Relaxed crystal structures

Ti2CuSn (Cmmm), relaxed in r2SCAN:
{"group": "Cmmm", "cell": {"a": 5.507, "b": 8.074, "c": 3.013}, "sites": [["Ti", "4e", 0.25, 0.25, 0], ["Cu", "2c", 0.5, 0, 0.5], ["Sn", "2d", 0, 0, 0.5]]}

Ti2CuSn (I4/mcm), relaxed in r2SCAN:
{"group": "I4/mcm", "cell": {"a": 10.509, "c": 4.95}, "sites": [["Ti", "16k", 0.0767, 0.2085, 0], ["Sn", "8h", 0.1557, 0.6557, 0], ["Cu", "4a", 0, 0, 0.25], ["Cu", "4b", 0, 0.5, 0.25]]}

Ti2CuSn (P63/mmc), relaxed in r2SCAN:
{"group": "P6_3/mmc", "cell": {"a": 9.124, "c": 5.687}, "sites": [["Ti", "6g", 0.5, 0, 0], ["Ti", "6h", 0.1617, 0.3234, 0.25], ["Sn", "6h", 0.8103, 0.6206, 0.25], ["Cu", "2a", 0, 0, 0], ["Cu", "4f", "1/3", "2/3", 0.0456]]}

Ti2CuSn (I4/mmm), relaxed in r2SCAN:
{"group": "I4/mmm", "cell": {"a": 3.981, "c": 8.392}, "sites": [["Ti", "4d", 0, 0.5, 0.25], ["Sn", "2a", 0, 0, 0], ["Cu", "2b", 0, 0, 0.5]]}

Ti2CuSn (Fm-3m), no spin, relaxed in r2SCAN:
{"group": "Fm-3m", "cell": {"a": 6.438}, "sites": [["Ti", "8c", 0.25, 0.25, 0.25], ["Sn", "4a", 0, 0, 0], ["Cu", "4b", 0.5, 0.5, 0.5]]}

Ti2CuSn (P4/mmm), relaxed in r2SCAN:
{"group": "P4/mmm", "cell": {"a": 3.985, "c": 4.201}, "sites": [["Ti", "2e", 0, 0.5, 0.5], ["Sn", "1a", 0, 0, 0], ["Cu", "1c", 0.5, 0.5, 0]]}

Ti2CuSn (Cmcm), relaxed in r2SCAN:
{"group": "Cmcm", "cell": {"a": 5.82, "b": 10.044, "c": 4.572}, "sites": [["Ti", "8g", 0.2597, 0.9225, 0.25], ["Sn", "4c", 0, 0.1736, 0.25], ["Cu", "4c", 0, 0.6648, 0.25]]}

Ti2CuSn (I4/mmm), relaxed in r2SCAN:
{"group": "I4/mmm", "cell": {"a": 3.982, "c": 16.815}, "sites": [["Ti", "4c", 0, 0.5, 0], ["Ti", "4d", 0, 0.5, 0.25], ["Sn", "4e", 0, 0, 0.1252], ["Cu", "4e", 0, 0, 0.3749]]}

Ti2CuSn (Pmmn), relaxed in r2SCAN:
{"group": "Pmmn", "origin": 2, "cell": {"a": 5.814, "b": 4.581, "c": 5.008}, "sites": [["Ti", "4f", 0.0011, 0.25, 0.1551], ["Sn", "2a", 0.25, 0.25, 0.6487], ["Cu", "2b", 0.25, 0.75, 0.3269]]}

Ti2CuSn (P4/nmm), relaxed in r2SCAN:
{"group": "P4/nmm", "origin": 2, "cell": {"a": 4.192, "c": 7.511}, "sites": [["Ti", "2a", 0.75, 0.25, 0], ["Cu", "2b", 0.75, 0.25, 0.5], ["Sn", "2c", 0.25, 0.25, 0.2673], ["Ti", "2c", 0.25, 0.25, 0.7213]]}

Ti2CuSn (I4/mmm), relaxed in r2SCAN:
{"group": "I4/mmm", "cell": {"a": 4.354, "c": 14.034}, "sites": [["Ti", "4c", 0, 0.5, 0], ["Cu", "4d", 0, 0.5, 0.25], ["Sn", "4e", 0, 0, 0.1378], ["Ti", "4e", 0, 0, 0.3692]]}

Ti2CuSn (Ama2), relaxed in r2SCAN:
{"group": "Ama2", "cell": {"a": 4.574, "b": 10.003, "c": 5.935}, "sites": [["Sn", "4b", 0.25, 0.1653, 0], ["Ti", "4b", 0.25, 0.6471, 0.0004], ["Cu", "4b", 0.25, 0.9182, 0.2494], ["Ti", "4b", 0.25, 0.9135, 0.7424]]}

Ti2CuSn (I4/mmm), no spin, relaxed in r2SCAN:
{"group": "I4/mmm", "cell": {"a": 3.998, "c": 8.207}, "sites": [["Ti", "4d", 0, 0.5, 0.25], ["Sn", "2a", 0, 0, 0], ["Cu", "2b", 0, 0, 0.5]]}
